Relaxed point defects in Y2InN (Cmcm)

Each is one defect in a periodic cell, named by the atoms that it adds and removes. Nearby atoms may have rearranged, and its site needn't be the most stable one. Unless it was free, the lattice is the bulk crystal's, which may come from another functional.

O in place of one N atom (In12N11OY24, net moment 7.7 μB), relaxed in r2SCAN:
48
Lattice="0 0 9.6447 5.302 -9.6263 0 21.2081 -19.2527 0" pbc="T T T"
Y 22.988 -23.318 1.206
In 19.434 -20.075 1.206
Y 14.108 -17.076 1.206
Y 17.704 -17.076 1.206
N 12.386 -15.403 1.206
O 15.906 -15.385 1.206
Y 10.604 -13.709 1.206
Y 14.126 -13.692 1.206
In 7.076 -10.448 1.206
In 10.604 -10.443 1.206
Y 5.302 -7.429 1.206
N 3.52 -5.777 1.206
N 22.968 -23.122 3.608
Y 21.208 -21.452 3.609
In 15.906 -18.415 3.61
In 19.449 -18.432 3.618
Y 12.372 -15.174 3.617
Y 15.906 -15.165 3.638
N 10.604 -13.485 3.616
N 14.146 -13.495 3.608
Y 8.84 -11.825 3.612
Y 12.369 -11.825 3.612
In 7.061 -8.806 3.618
Y 3.534 -5.547 3.617
Y 22.98 -23.329 6.028
In 19.439 -20.081 6.028
Y 14.133 -17.054 6.028
Y 17.679 -17.054 6.028
N 12.371 -15.39 6.028
N 15.906 -15.381 6.028
Y 10.604 -13.703 6.028
Y 14.134 -13.702 6.028
In 7.071 -10.454 6.028
In 10.604 -10.438 6.028
Y 5.302 -7.426 6.028
N 3.535 -5.764 6.028
N 22.968 -23.122 8.448
Y 21.208 -21.452 8.447
In 15.906 -18.415 8.446
In 19.449 -18.432 8.438
Y 12.372 -15.174 8.439
Y 15.906 -15.165 8.417
N 10.604 -13.485 8.44
N 14.146 -13.495 8.448
Y 8.84 -11.825 8.444
Y 12.369 -11.825 8.444
In 7.061 -8.806 8.438
Y 3.534 -5.547 8.439

One interstitial H atom (HIn8N8Y16, net moment 4.5 μB), relaxed in r2SCAN with the lattice free:
33
Lattice="7.0973 0.002 -4.8035 -14.1946 -0.0041 0 -8.8688 9.6642 9.607" pbc="T T T"
In -9.013 0.806 -1.219
In -5.178 0.809 -1.223
In -1.916 0.808 -1.219
In 1.919 0.811 -1.215
Y -14.201 2.195 1.183
Y -10.645 2.205 1.183
Y -7.08 2.194 1.183
Y -3.543 2.221 1.183
N -12.421 3.884 1.183
N -8.886 3.856 1.183
N -5.32 3.853 1.183
N -1.752 3.865 1.183
Y -7.105 5.544 1.183
Y -10.648 5.569 1.183
Y -3.537 5.552 1.183
Y 0.006 5.572 1.183
Y -5.323 7.461 3.473
Y -15.965 4.079 3.586
Y -12.418 4.087 3.576
Y -8.868 4.082 3.584
Y -5.32 4.089 3.594
N -14.184 5.771 3.593
N -10.652 5.774 3.593
N -7.087 5.773 3.576
N -3.554 5.776 3.577
Y -8.87 7.425 3.583
Y -1.773 7.428 3.587
Y -12.42 7.459 3.697
H -12.42 6.763 5.986
In -17.68 8.822 5.986
In -7.154 8.827 5.986
In -14.483 8.889 5.986
In -10.353 8.893 5.986

One In vacancy (In11N12Y24, net moment 7.5 μB), relaxed in r2SCAN:
47
Lattice="0 0 9.6447 5.302 -9.6263 0 21.2081 -19.2527 0" pbc="T T T"
Y 22.985 -23.355 1.206
In 19.566 -20.11 1.206
Y 14.162 -17.099 1.206
Y 17.65 -17.099 1.206
N 12.364 -15.414 1.206
N 15.906 -15.417 1.206
Y 10.604 -13.761 1.206
Y 14.13 -13.729 1.206
In 6.944 -10.484 1.206
Y 5.302 -7.465 1.206
N 3.542 -5.787 1.206
N 22.986 -23.129 3.619
In 15.906 -18.535 3.551
In 19.374 -18.448 3.616
Y 12.376 -15.197 3.621
Y 15.906 -15.207 3.612
N 10.604 -13.461 3.594
N 14.128 -13.502 3.619
Y 8.823 -11.826 3.603
Y 12.385 -11.826 3.603
In 7.136 -8.822 3.616
Y 3.53 -5.57 3.621
Y 21.208 -21.483 3.655
Y 22.974 -23.356 6.028
In 19.445 -20.093 6.028
Y 14.166 -17.066 6.028
Y 17.646 -17.066 6.028
N 12.367 -15.384 6.028
N 15.906 -15.385 6.028
Y 10.604 -13.715 6.028
Y 14.14 -13.729 6.028
In 7.065 -10.467 6.028
In 10.604 -10.437 6.028
Y 5.302 -7.443 6.028
N 3.539 -5.758 6.028
N 22.986 -23.129 8.437
Y 21.208 -21.483 8.401
In 19.374 -18.448 8.44
Y 12.376 -15.197 8.435
Y 15.906 -15.207 8.444
N 14.128 -13.502 8.437
In 7.136 -8.822 8.44
Y 3.53 -5.57 8.435
In 15.906 -18.535 8.505
N 10.604 -13.461 8.462
Y 8.823 -11.826 8.453
Y 12.385 -11.826 8.453
